Relaxed structures from a DFT study of the etch step *TiBr2 + HBr(g) → *TiBr2-Br + H (on 1 O) (HBr splitting its H-Br bond; once the site has reacted with 2 HBr) on bare anatase TiO2(101)

They can include metastable forms, forms that only their symmetry keeps from distorting, and reference structures, such as a clean host or a free molecule. Many lattices were held, and may come from another functional. Learned potentials proposed many of the starting structures, and made any amorphous part.

A slab (2 Br, 2 H, 96 O and 48 Ti atoms), relaxed in r2SCAN+rVV10 with the first 36 atoms held:
148
Lattice="11.3252 0 0 0 10.2475 0 0 0 27.5" pbc="T T F"
O 3.773 1.525 6
O 7.548 1.525 6
O 11.323 1.525 6
O 1.885 6.649 6
O 5.661 6.649 6
O 9.436 6.649 6
O 1.886 3.627 6.66
O 5.661 3.627 6.66
O 9.436 3.627 6.66
O 3.773 8.751 6.66
O 7.548 8.751 6.66
O 11.323 8.751 6.66
Ti 3.774 3.12 6.878
Ti 7.549 3.12 6.878
Ti 11.324 3.12 6.878
Ti 1.886 8.243 6.878
Ti 5.661 8.243 6.878
Ti 9.436 8.243 6.878
Ti 3.773 0.345 7.408
Ti 7.548 0.345 7.408
Ti 11.323 0.345 7.408
O 3.773 5.083 7.402
O 7.548 5.083 7.402
O 11.323 5.083 7.402
Ti 1.885 5.469 7.408
Ti 5.66 5.469 7.408
Ti 9.435 5.469 7.408
O 1.886 10.207 7.402
O 5.661 10.207 7.402
O 9.436 10.207 7.402
O 3.773 2.171 8.378
O 7.549 2.171 8.378
O 11.324 2.171 8.378
O 1.886 7.295 8.378
O 5.661 7.295 8.378
O 9.436 7.295 8.378
O 7.549 10.17 9.447
O 11.324 10.169 9.449
O 1.887 5.031 9.466
O 5.66 5.035 9.467
O 9.437 5.037 9.453
O 3.773 10.171 9.451
Ti 3.778 1.682 10.307
Ti 7.549 1.675 10.318
Ti 11.323 1.674 10.318
Ti 1.885 6.778 10.307
Ti 5.664 6.763 10.313
Ti 9.435 6.795 10.321
O 1.888 2.075 10.374
O 5.66 2.073 10.378
O 9.438 2.074 10.373
O 0.002 7.189 10.371
O 3.772 7.188 10.371
O 7.547 7.19 10.37
O 1.887 8.687 10.929
O 5.659 8.692 10.926
O 9.437 8.689 10.932
O 0.001 3.564 10.96
O 3.773 3.561 10.967
O 7.55 3.564 10.96
Ti 1.886 3.933 11.038
Ti 9.436 3.955 11
Ti 0.002 9.069 10.986
Ti 3.776 9.058 10.98
Ti 7.538 9.069 10.983
Ti 5.663 3.938 11.063
O 0.013 0.619 11.843
O 3.769 0.623 11.845
O 7.543 0.616 11.839
O 9.437 5.74 11.841
O 1.889 5.732 11.851
O 5.658 5.74 11.855
O 0.001 8.671 12.945
O 3.777 8.672 12.946
O 7.543 8.667 12.942
O 1.89 3.527 13.022
O 5.654 3.534 13.007
O 9.441 3.542 12.97
Ti 7.549 0.217 13.792
Ti 11.321 0.218 13.795
Ti 3.786 0.252 13.751
Ti 1.879 5.309 13.774
Ti 5.67 5.281 13.815
Ti 9.433 5.333 13.816
O 1.891 0.61 13.901
O 5.658 0.598 13.89
O 9.441 0.606 13.854
O 0.003 5.707 13.856
O 3.772 5.703 13.868
O 7.547 5.709 13.855
O 7.551 2.084 14.446
O 1.887 7.211 14.406
O 5.657 7.21 14.429
O 9.438 7.209 14.415
Ti 3.776 7.577 14.442
O 0.001 2.082 14.477
O 3.775 2.075 14.513
Ti 9.433 2.493 14.501
Ti 0.005 7.604 14.464
Ti 7.536 7.606 14.465
Ti 1.882 2.443 14.637
Ti 5.672 2.454 14.671
O 0.001 9.364 15.323
O 3.767 9.37 15.314
O 7.562 9.366 15.317
O 1.887 4.292 15.39
O 5.671 4.271 15.386
O 9.438 4.267 15.357
O 9.415 2.047 16.435
O 0.011 7.132 16.416
O 7.551 7.132 16.412
O 3.745 7.159 16.436
O 5.711 2.048 16.534
O 1.857 2.099 16.584
Ti 3.845 9.121 17.194
Ti 1.864 3.903 17.277
Ti 7.562 8.988 17.343
Ti 11.302 8.986 17.335
O 5.675 9.384 17.31
O 9.435 9.358 17.331
Ti 5.688 3.814 17.404
Ti 9.433 3.866 17.401
O 7.553 4.249 17.423
O 0.009 4.267 17.402
O 3.783 4.31 17.371
O 1.887 9.407 17.368
Ti 9.426 1.088 17.929
Ti -0.001 6.231 17.944
Ti 3.791 6.166 17.889
Ti 7.544 6.221 17.932
O 3.792 0.612 17.991
O 7.581 0.576 18.109
O 11.285 0.581 18.063
Ti 1.867 0.906 18.199
O 1.903 5.727 18.175
O 5.66 5.73 18.163
O 9.442 5.712 18.153
Ti 5.691 1.041 18.297
O 9.455 2.69 18.805
O 7.551 7.83 18.772
O 11.313 7.839 18.776
O 3.851 7.885 18.823
O 1.931 2.796 18.903
O 5.641 2.755 18.885
H 4.306 8.284 19.591
H 1.982 2.984 19.845
Br 1.884 0.244 20.532
Br 5.601 10.222 20.514

A slab (2 Br, 2 H, 96 O and 48 Ti atoms), relaxed in r2SCAN+rVV10 with the first 36 atoms held:
148
Lattice="11.3252 0 0 0 10.2475 0 0 0 27.5" pbc="T T F"
O 3.773 1.525 6
O 7.548 1.525 6
O 11.323 1.525 6
O 1.885 6.649 6
O 5.661 6.649 6
O 9.436 6.649 6
O 1.886 3.627 6.66
O 5.661 3.627 6.66
O 9.436 3.627 6.66
O 3.773 8.751 6.66
O 7.548 8.751 6.66
O 11.323 8.751 6.66
Ti 3.774 3.12 6.878
Ti 7.549 3.12 6.878
Ti 11.324 3.12 6.878
Ti 1.886 8.243 6.878
Ti 5.661 8.243 6.878
Ti 9.436 8.243 6.878
Ti 3.773 0.345 7.408
Ti 7.548 0.345 7.408
Ti 11.323 0.345 7.408
O 3.773 5.083 7.402
O 7.548 5.083 7.402
O 11.323 5.083 7.402
Ti 1.885 5.469 7.408
Ti 5.66 5.469 7.408
Ti 9.435 5.469 7.408
O 1.886 10.207 7.402
O 5.661 10.207 7.402
O 9.436 10.207 7.402
O 3.773 2.171 8.378
O 7.549 2.171 8.378
O 11.324 2.171 8.378
O 1.886 7.295 8.378
O 5.661 7.295 8.378
O 9.436 7.295 8.378
O 1.887 5.038 9.46
O 5.661 5.039 9.453
O 9.438 5.04 9.453
O -0.001 10.165 9.453
O 3.773 10.165 9.454
O 7.549 10.165 9.452
Ti 3.775 1.678 10.311
Ti 7.551 1.669 10.321
Ti 11.324 1.668 10.322
Ti 1.882 6.774 10.305
Ti 5.664 6.792 10.321
Ti 9.439 6.792 10.321
O 1.889 2.07 10.377
O 5.661 2.068 10.372
O 9.436 2.069 10.373
O 3.773 7.194 10.369
O 7.548 7.192 10.37
O 11.324 7.193 10.371
O 3.777 3.563 10.949
O 7.549 3.565 10.941
O 11.323 3.564 10.948
O 1.886 8.691 10.946
O 5.661 8.688 10.941
O 9.436 8.689 10.941
Ti 1.885 3.934 11.042
Ti 9.437 3.95 10.997
Ti 5.664 3.95 10.998
Ti 0.002 9.074 10.996
Ti 3.766 9.062 10.985
Ti 7.549 9.072 10.992
O 0.004 0.615 11.845
O 3.771 0.613 11.847
O 7.547 0.611 11.847
O 1.886 5.747 11.842
O 5.659 5.732 11.846
O 9.433 5.733 11.844
O 1.889 3.549 12.981
O 5.674 3.527 12.971
O 9.431 3.527 12.966
O 3.788 8.663 12.967
O 7.55 8.654 12.958
O 11.312 8.667 12.963
Ti 3.775 0.225 13.763
Ti 7.551 0.194 13.812
Ti 11.323 0.198 13.814
Ti 1.874 5.291 13.769
Ti 5.668 5.313 13.812
Ti 9.437 5.314 13.812
O 1.893 0.583 13.88
O 5.658 0.574 13.875
O 9.436 0.573 13.877
O 3.773 5.708 13.856
O 7.546 5.701 13.86
O 11.32 5.705 13.856
O 3.782 2.077 14.431
O 11.32 2.08 14.426
O 1.889 7.213 14.403
O 5.659 7.192 14.444
O 9.437 7.195 14.442
O 7.549 2.067 14.455
Ti 5.663 2.473 14.506
Ti 9.44 2.473 14.504
Ti 0.006 7.597 14.488
Ti 3.758 7.567 14.464
Ti 7.548 7.597 14.483
Ti 1.885 2.42 14.63
O 9.419 4.229 15.347
O 7.538 9.352 15.346
O 5.639 4.229 15.359
O 1.884 4.299 15.367
O 0.035 9.367 15.359
O 3.741 9.364 15.367
O 0.049 7.123 16.409
O 3.756 7.119 16.446
O 7.548 7.111 16.428
O 5.657 1.975 16.459
O 9.477 1.983 16.457
O 1.883 2.075 16.455
Ti 1.829 3.737 17.23
Ti 3.762 9.051 17.246
O 11.307 4.228 17.337
O 9.438 9.364 17.336
Ti 5.679 3.82 17.394
Ti 9.436 3.824 17.391
O 3.733 4.188 17.432
O 7.538 4.218 17.371
Ti 7.551 8.955 17.385
Ti 11.305 8.988 17.392
O 5.657 9.337 17.381
O 1.91 9.395 17.544
Ti 3.722 6.078 17.881
Ti 0.003 6.179 17.908
Ti 7.545 6.174 17.928
Ti 5.701 1.059 17.988
Ti 9.477 1.056 17.983
O 5.632 5.668 18.126
O 9.425 5.666 18.13
O 3.806 0.51 18.193
O 7.564 0.53 18.186
O 1.872 5.681 18.173
O 11.309 0.5 18.3
Ti 1.969 0.702 18.844
O 5.73 2.674 18.81
O 9.43 2.675 18.817
O 7.553 7.78 18.791
O 11.223 7.774 18.764
O 1.624 2.646 18.873
O 3.763 7.764 18.859
H 3.173 8.059 19.588
H 2.076 2.934 19.707
Br 1.635 9.364 20.666
Br 3.395 1.839 20.916

A slab (2 Br, 2 H, 96 O and 48 Ti atoms), relaxed in r2SCAN+rVV10 with the first 36 atoms held:
148
Lattice="11.3252 0 0 0 10.2475 0 0 0 30" pbc="T T F"
O 3.773 1.525 6
O 7.548 1.525 6
O 11.323 1.525 6
O 1.885 6.649 6
O 5.661 6.649 6
O 9.436 6.649 6
O 1.886 3.627 6.66
O 5.661 3.627 6.66
O 9.436 3.627 6.66
O 3.773 8.751 6.66
O 7.548 8.751 6.66
O 11.323 8.751 6.66
Ti 3.774 3.12 6.878
Ti 7.549 3.12 6.878
Ti 11.324 3.12 6.878
Ti 1.886 8.243 6.878
Ti 5.661 8.243 6.878
Ti 9.436 8.243 6.878
Ti 3.773 0.345 7.408
Ti 7.548 0.345 7.408
Ti 11.323 0.345 7.408
O 3.773 5.083 7.402
O 7.548 5.083 7.402
O 11.323 5.083 7.402
Ti 1.885 5.469 7.408
Ti 5.66 5.469 7.408
Ti 9.435 5.469 7.408
O 1.886 10.207 7.402
O 5.661 10.207 7.402
O 9.436 10.207 7.402
O 3.773 2.171 8.378
O 7.549 2.171 8.378
O 11.324 2.171 8.378
O 1.886 7.295 8.378
O 5.661 7.295 8.378
O 9.436 7.295 8.378
O 1.886 5.039 9.458
O 5.661 5.039 9.453
O 9.438 5.039 9.453
O 3.773 10.165 9.454
O 7.549 10.165 9.452
O 11.324 10.165 9.453
Ti 3.775 1.678 10.311
Ti 7.551 1.668 10.322
Ti 11.323 1.667 10.321
Ti 1.883 6.775 10.303
Ti 5.663 6.792 10.321
Ti 9.439 6.792 10.321
O 1.889 2.069 10.375
O 5.661 2.068 10.372
O 9.436 2.068 10.373
O 3.773 7.194 10.368
O 7.549 7.193 10.369
O 11.324 7.194 10.37
O 3.777 3.562 10.947
O 7.549 3.564 10.94
O 11.323 3.563 10.947
O 1.886 8.69 10.946
O 5.661 8.687 10.942
O 9.436 8.688 10.941
Ti 1.885 3.933 11.04
Ti 5.664 3.95 10.997
Ti 9.437 3.949 10.997
Ti 0.002 9.073 10.997
Ti 3.766 9.063 10.985
Ti 7.549 9.071 10.992
O 0.004 0.614 11.846
O 3.772 0.613 11.846
O 7.548 0.611 11.848
O 1.885 5.747 11.839
O 5.658 5.732 11.847
O 9.433 5.733 11.844
O 1.889 3.55 12.978
O 5.676 3.528 12.969
O 9.431 3.527 12.965
O 3.788 8.663 12.967
O 7.549 8.653 12.958
O 11.312 8.667 12.963
Ti 3.775 0.223 13.762
Ti 7.551 0.195 13.812
Ti 11.322 0.198 13.814
Ti 1.874 5.292 13.764
Ti 5.669 5.315 13.812
Ti 9.437 5.314 13.811
O 1.893 0.582 13.879
O 5.658 0.573 13.876
O 9.437 0.572 13.877
O 3.773 5.708 13.853
O 7.546 5.701 13.859
O 11.32 5.705 13.854
O 3.783 2.078 14.427
O 11.321 2.08 14.423
O 1.888 7.213 14.402
O 5.659 7.191 14.444
O 9.437 7.195 14.442
O 7.55 2.067 14.453
Ti 5.662 2.474 14.504
Ti 9.44 2.473 14.502
Ti 0.005 7.597 14.487
Ti 3.757 7.566 14.463
Ti 7.548 7.598 14.483
Ti 1.885 2.419 14.626
O 9.419 4.229 15.346
O 7.539 9.351 15.346
O 5.638 4.229 15.358
O 1.885 4.3 15.363
O 0.035 9.367 15.359
O 3.741 9.363 15.366
O 0.05 7.123 16.409
O 3.757 7.119 16.445
O 7.548 7.111 16.427
O 5.657 1.976 16.457
O 9.479 1.983 16.455
O 1.885 2.075 16.45
Ti 1.831 3.738 17.222
Ti 3.763 9.05 17.246
O 11.306 4.23 17.334
O 9.438 9.363 17.336
Ti 5.678 3.818 17.394
Ti 9.437 3.823 17.39
O 3.733 4.187 17.431
O 7.538 4.216 17.37
Ti 7.552 8.953 17.384
Ti 11.306 8.988 17.394
O 5.656 9.337 17.379
O 1.911 9.397 17.544
Ti 3.722 6.077 17.88
Ti 0.003 6.177 17.906
Ti 7.544 6.172 17.927
Ti 5.701 1.057 17.985
Ti 9.478 1.054 17.98
O 5.632 5.666 18.125
O 9.425 5.665 18.128
O 3.807 0.509 18.197
O 7.564 0.53 18.184
O 1.873 5.681 18.17
O 11.308 0.498 18.303
Ti 1.97 0.703 18.845
O 5.728 2.671 18.809
O 9.431 2.674 18.815
O 7.552 7.778 18.791
O 11.224 7.774 18.764
O 1.622 2.645 18.864
O 3.763 7.763 18.857
H 3.171 8.059 19.585
H 2.067 2.94 19.7
Br 1.64 9.359 20.666
Br 3.379 1.846 20.919

A slab (3 Br, 3 H, 96 O and 48 Ti atoms), relaxed in r2SCAN+rVV10 with the first 36 atoms held:
150
Lattice="11.3252 0 0 0 10.2475 0 0 0 30" pbc="T T F"
O 3.773 1.525 6
O 7.548 1.525 6
O 11.323 1.525 6
O 1.885 6.649 6
O 5.661 6.649 6
O 9.436 6.649 6
O 1.886 3.627 6.66
O 5.661 3.627 6.66
O 9.436 3.627 6.66
O 3.773 8.751 6.66
O 7.548 8.751 6.66
O 11.323 8.751 6.66
Ti 3.774 3.12 6.878
Ti 7.549 3.12 6.878
Ti 11.324 3.12 6.878
Ti 1.886 8.243 6.878
Ti 5.661 8.243 6.878
Ti 9.436 8.243 6.878
Ti 3.773 0.345 7.408
Ti 7.548 0.345 7.408
Ti 11.323 0.345 7.408
O 3.773 5.083 7.402
O 7.548 5.083 7.402
O 11.323 5.083 7.402
Ti 1.885 5.469 7.408
Ti 5.66 5.469 7.408
Ti 9.435 5.469 7.408
O 1.886 10.207 7.402
O 5.661 10.207 7.402
O 9.436 10.207 7.402
O 3.773 2.171 8.378
O 7.549 2.171 8.378
O 11.324 2.171 8.378
O 1.886 7.295 8.378
O 5.661 7.295 8.378
O 9.436 7.295 8.378
O 0.001 10.167 9.45
O 1.884 5.041 9.456
O 5.662 5.042 9.453
O 9.436 5.038 9.463
O 3.775 10.16 9.461
O 7.546 10.167 9.45
Ti 3.777 1.662 10.305
Ti 7.55 1.674 10.318
Ti 11.317 1.675 10.316
Ti 1.883 6.802 10.307
Ti 5.666 6.798 10.319
Ti 9.435 6.764 10.311
O 1.889 2.071 10.371
O 5.658 2.07 10.373
O 9.436 2.073 10.374
O 0 7.192 10.372
O 3.772 7.195 10.371
O 7.55 7.193 10.373
O 3.773 3.565 10.941
O 1.887 8.688 10.943
O 5.66 8.688 10.946
O 9.437 8.693 10.938
O 0.001 3.565 10.951
O 7.546 3.566 10.95
Ti 1.889 3.938 10.995
Ti 5.659 3.952 10.996
Ti 3.774 9.057 11.019
Ti 7.559 9.073 10.993
Ti 11.314 9.072 10.99
Ti 9.435 3.936 11.059
O 3.77 0.611 11.846
O 7.556 0.621 11.841
O 11.317 0.622 11.84
O 1.899 5.743 11.846
O 5.65 5.744 11.845
O 9.438 5.741 11.848
O 0.012 8.676 12.949
O 1.886 3.543 12.971
O 5.656 3.548 12.959
O 9.437 3.541 12.996
O 3.773 8.656 13.004
O 7.538 8.677 12.952
Ti 3.781 0.205 13.762
Ti 7.552 0.224 13.799
Ti 11.307 0.23 13.792
Ti 5.674 5.345 13.806
Ti 9.434 5.285 13.803
Ti 1.88 5.366 13.758
O 1.889 0.609 13.854
O 5.655 0.603 13.851
O 9.435 0.6 13.888
O 0.004 5.722 13.855
O 3.772 5.731 13.896
O 7.549 5.718 13.858
O 3.772 2.09 14.444
O 9.436 7.229 14.377
O -0.001 2.084 14.472
O 7.545 2.088 14.454
Ti 1.892 2.46 14.49
Ti 5.659 2.493 14.484
O 1.886 7.204 14.484
O 5.664 7.209 14.464
Ti 7.569 7.616 14.477
Ti 11.303 7.614 14.469
Ti 3.78 7.574 14.591
Ti 9.432 2.454 14.676
O 1.881 4.267 15.337
O 5.671 4.259 15.338
O 0.013 9.387 15.325
O 7.539 9.384 15.332
O 9.44 4.278 15.373
O 3.765 9.412 15.364
O 5.651 2.043 16.429
O 7.619 7.162 16.417
O 11.215 7.181 16.408
O 9.418 2.045 16.53
O 1.888 2.059 16.482
O 3.821 7.216 16.564
Ti 1.834 4 17.22
Ti 3.804 9.045 17.252
Ti 11.282 9.044 17.328
O 5.655 9.392 17.349
O 1.897 9.469 17.333
Ti 9.424 3.804 17.397
Ti 5.704 3.879 17.359
O 11.315 4.246 17.382
O 3.782 4.333 17.35
O 7.553 4.26 17.378
Ti 7.565 9.022 17.357
O 9.438 9.431 17.368
Ti 5.663 1.113 17.942
Ti 7.594 6.243 17.933
Ti 11.274 6.263 17.921
Ti 1.882 1.04 17.954
O 1.839 5.758 17.982
O 0.028 0.641 18.098
O 7.511 0.601 18.135
O 5.702 5.739 18.109
Ti 3.817 6.07 18.138
O 3.793 0.587 18.177
O 9.438 5.72 18.178
Ti 9.418 1.04 18.347
O 5.644 2.726 18.788
O 1.976 2.812 18.842
O 0.052 7.871 18.756
O 7.536 7.853 18.774
O 9.424 2.775 18.885
O 3.703 7.93 18.89
H 2.44 3.217 19.599
H 3.314 8.144 19.746
Br 3.592 5.27 20.511
Br 9.499 0.105 20.588
Br 1.782 0.107 20.809
H 3.114 0.54 21.09

A slab (3 Br, 3 H, 96 O and 48 Ti atoms), relaxed in r2SCAN+rVV10 with the first 36 atoms held:
150
Lattice="11.3252 0 0 0 10.2475 0 0 0 30" pbc="T T F"
O 3.773 1.525 6
O 7.548 1.525 6
O 11.323 1.525 6
O 1.885 6.649 6
O 5.661 6.649 6
O 9.436 6.649 6
O 1.886 3.627 6.66
O 5.661 3.627 6.66
O 9.436 3.627 6.66
O 3.773 8.751 6.66
O 7.548 8.751 6.66
O 11.323 8.751 6.66
Ti 3.774 3.12 6.878
Ti 7.549 3.12 6.878
Ti 11.324 3.12 6.878
Ti 1.886 8.243 6.878
Ti 5.661 8.243 6.878
Ti 9.436 8.243 6.878
Ti 3.773 0.345 7.408
Ti 7.548 0.345 7.408
Ti 11.323 0.345 7.408
O 3.773 5.083 7.402
O 7.548 5.083 7.402
O 11.323 5.083 7.402
Ti 1.885 5.469 7.408
Ti 5.66 5.469 7.408
Ti 9.435 5.469 7.408
O 1.886 10.207 7.402
O 5.661 10.207 7.402
O 9.436 10.207 7.402
O 3.773 2.171 8.378
O 7.549 2.171 8.378
O 11.324 2.171 8.378
O 1.886 7.295 8.378
O 5.661 7.295 8.378
O 9.436 7.295 8.378
O 7.546 10.169 9.448
O 1.883 5.036 9.465
O 5.659 5.042 9.452
O 9.438 5.038 9.464
O 0.001 10.17 9.452
O 3.774 10.163 9.457
Ti 3.774 1.669 10.304
Ti 7.551 1.678 10.315
Ti 11.319 1.677 10.317
Ti 1.882 6.788 10.307
Ti 5.665 6.802 10.318
Ti 9.437 6.764 10.309
O 1.888 2.073 10.375
O 5.657 2.073 10.373
O 9.436 2.075 10.375
O 0.001 7.191 10.374
O 3.771 7.194 10.369
O 7.55 7.195 10.37
O 1.887 8.687 10.939
O 5.659 8.689 10.941
O 9.439 8.695 10.934
O 0.001 3.565 10.959
O 3.771 3.564 10.951
O 7.545 3.567 10.953
Ti 1.887 3.936 11.027
Ti 5.659 3.954 10.993
Ti 3.769 9.056 11.007
Ti 7.56 9.072 10.986
Ti 11.317 9.071 10.99
Ti 9.435 3.936 11.063
O 3.763 0.612 11.842
O 7.556 0.624 11.837
O 11.32 0.626 11.844
O 5.652 5.748 11.843
O 9.437 5.744 11.847
O 1.899 5.741 11.853
O 0.014 8.681 12.947
O 7.54 8.679 12.944
O 1.88 3.54 13.006
O 9.439 3.545 12.997
O 5.656 3.555 12.958
O 3.771 8.659 12.995
Ti 3.772 0.224 13.751
Ti 7.552 0.235 13.788
Ti 11.312 0.241 13.793
O 5.652 0.614 13.842
Ti 1.878 5.341 13.77
Ti 9.437 5.291 13.8
Ti 5.673 5.358 13.802
O 1.887 0.62 13.874
O 9.436 0.611 13.888
O 0.006 5.725 13.854
O 3.77 5.737 13.888
O 7.549 5.724 13.855
O 3.769 2.096 14.447
O 9.438 7.234 14.38
O 0.003 2.083 14.512
O 7.54 2.094 14.455
Ti 5.658 2.499 14.477
O 1.888 7.209 14.487
O 5.662 7.216 14.458
Ti 7.571 7.62 14.466
Ti 11.312 7.616 14.462
Ti 1.893 2.457 14.586
Ti 3.769 7.581 14.56
Ti 9.431 2.458 14.688
O 5.659 4.272 15.336
O 0.021 9.388 15.32
O 7.534 9.389 15.317
O 1.89 4.286 15.364
O 9.443 4.293 15.37
O 3.751 9.423 15.351
O 5.619 2.06 16.421
O 7.608 7.174 16.415
O 11.229 7.187 16.408
O 9.398 2.072 16.528
O 1.93 2.095 16.563
O 3.825 7.23 16.573
Ti 3.809 8.976 17.206
Ti 5.698 3.934 17.346
Ti 1.845 3.985 17.253
O 7.552 4.301 17.345
Ti 7.558 9.015 17.327
Ti 11.261 9.03 17.308
O 5.636 9.43 17.338
Ti 9.426 3.835 17.385
O 11.311 4.277 17.372
O 3.778 4.36 17.39
O 9.43 9.412 17.359
O 1.922 9.529 17.363
Ti 5.753 1.166 17.934
Ti 7.589 6.259 17.941
Ti 11.279 6.269 17.931
O 1.839 5.773 18.044
O 7.527 0.619 18.087
O 11.288 0.669 18.052
Ti 1.744 1.017 18.112
O 5.696 5.763 18.128
O 9.434 5.741 18.188
Ti 3.788 6.073 18.249
O 3.87 0.623 18.37
Ti 9.393 1.069 18.377
O 0.037 7.89 18.745
O 5.722 2.77 18.775
O 7.52 7.879 18.762
O 9.408 2.805 18.881
O 1.907 2.86 18.878
O 3.666 7.963 18.905
H 3.701 0.454 19.336
H 2.213 3.175 19.742
H 3.192 8.27 19.696
Br 9.421 0.127 20.57
Br 1.938 0.194 20.555
Br 3.644 5.32 20.568

A slab (3 Br, 3 H, 96 O and 48 Ti atoms), relaxed in r2SCAN+rVV10 with the first 36 atoms held:
150
Lattice="11.3252 0 0 0 10.2475 0 0 0 30" pbc="T T F"
O 3.773 1.525 6
O 7.548 1.525 6
O 11.323 1.525 6
O 1.885 6.649 6
O 5.661 6.649 6
O 9.436 6.649 6
O 1.886 3.627 6.66
O 5.661 3.627 6.66
O 9.436 3.627 6.66
O 3.773 8.751 6.66
O 7.548 8.751 6.66
O 11.323 8.751 6.66
Ti 3.774 3.12 6.878
Ti 7.549 3.12 6.878
Ti 11.324 3.12 6.878
Ti 1.886 8.243 6.878
Ti 5.661 8.243 6.878
Ti 9.436 8.243 6.878
Ti 3.773 0.345 7.408
Ti 7.548 0.345 7.408
Ti 11.323 0.345 7.408
O 3.773 5.083 7.402
O 7.548 5.083 7.402
O 11.323 5.083 7.402
Ti 1.885 5.469 7.408
Ti 5.66 5.469 7.408
Ti 9.435 5.469 7.408
O 1.886 10.207 7.402
O 5.661 10.207 7.402
O 9.436 10.207 7.402
O 3.773 2.171 8.378
O 7.549 2.171 8.378
O 11.324 2.171 8.378
O 1.886 7.295 8.378
O 5.661 7.295 8.378
O 9.436 7.295 8.378
O 9.438 5.042 9.45
O 1.886 5.038 9.464
O 5.659 5.043 9.45
O 0 10.163 9.458
O 3.773 10.161 9.462
O 7.548 10.164 9.45
Ti 3.774 1.664 10.306
Ti 7.549 1.673 10.318
Ti 11.322 1.661 10.316
Ti 1.885 6.779 10.302
Ti 5.664 6.798 10.317
Ti 9.439 6.797 10.318
O 1.888 2.068 10.377
O 5.658 2.069 10.371
O 9.437 2.071 10.371
O 0.003 7.193 10.373
O 3.771 7.195 10.372
O 7.549 7.199 10.366
O 0.001 3.564 10.943
O 3.772 3.563 10.942
O 7.548 3.566 10.941
O 1.887 8.687 10.946
O 9.439 8.69 10.949
Ti 1.886 3.927 11.036
Ti 5.657 3.951 10.992
Ti 9.439 3.951 10.992
O 5.659 8.689 10.95
Ti 0.004 9.067 11.015
Ti 3.766 9.056 11.019
Ti 7.548 9.075 10.994
O 0.007 0.615 11.848
O 3.763 0.615 11.85
O 7.548 0.616 11.837
O 5.657 5.743 11.84
O 9.438 5.742 11.838
O 1.893 5.741 11.851
O 1.886 3.538 12.999
O 9.447 3.549 12.955
O 5.646 3.55 12.955
O 0.014 8.662 12.977
O 3.767 8.658 12.996
O 7.546 8.67 12.96
Ti 3.773 0.215 13.763
Ti 7.548 0.218 13.803
Ti 11.317 0.203 13.802
Ti 1.882 5.33 13.76
Ti 5.67 5.349 13.801
Ti 9.439 5.344 13.802
O 1.887 0.601 13.895
O 5.653 0.601 13.855
O 9.438 0.6 13.856
O 0.007 5.728 13.863
O 3.771 5.735 13.875
O 7.549 5.73 13.851
O 7.548 2.099 14.395
O 9.437 7.217 14.429
O 3.772 2.084 14.476
O 11.322 2.087 14.458
Ti 5.655 2.495 14.48
Ti 9.434 2.496 14.483
O 1.889 7.205 14.502
O 5.664 7.212 14.457
Ti 0.003 7.603 14.543
Ti 7.553 7.624 14.493
Ti 1.881 2.44 14.608
Ti 3.769 7.574 14.571
O 5.657 4.264 15.331
O 9.435 4.264 15.332
O 7.548 9.39 15.34
O 11.319 9.387 15.345
O 1.899 4.282 15.35
O 3.77 9.4 15.351
O 5.737 2.049 16.421
O 9.388 2.041 16.427
O 7.569 7.164 16.44
O 3.836 7.209 16.545
O 11.261 7.167 16.478
O 1.843 2.1 16.551
Ti 1.84 3.948 17.23
Ti 3.804 9.095 17.241
O 3.78 4.35 17.342
O 7.55 4.271 17.349
O 11.312 4.283 17.345
Ti 5.687 3.894 17.359
Ti 9.437 3.882 17.374
Ti 7.553 8.99 17.393
Ti 11.289 9.005 17.355
O 5.675 9.391 17.359
O 9.423 9.396 17.366
O 1.881 9.472 17.353
Ti 5.689 1.123 17.932
Ti 9.416 1.113 17.941
Ti 7.556 6.226 17.949
O 3.819 0.633 18.027
O 1.865 5.774 18.021
O 11.283 0.628 18.103
O 5.69 5.726 18.143
Ti 3.773 6.119 18.081
Ti 11.303 6.245 18.068
O 7.549 0.581 18.189
Ti 1.858 0.966 18.172
O 9.417 5.711 18.168
O 5.641 2.733 18.779
O 9.434 2.724 18.791
O 7.547 7.834 18.808
O 0.015 7.908 18.806
O 1.967 2.843 18.857
O 3.699 7.971 18.858
H 2.296 3.141 19.718
H 3.303 8.298 19.683
Br 1.991 0.219 20.524
Br 3.624 5.347 20.579
Br 0.129 5.264 20.686
H 1.664 5.372 20.695
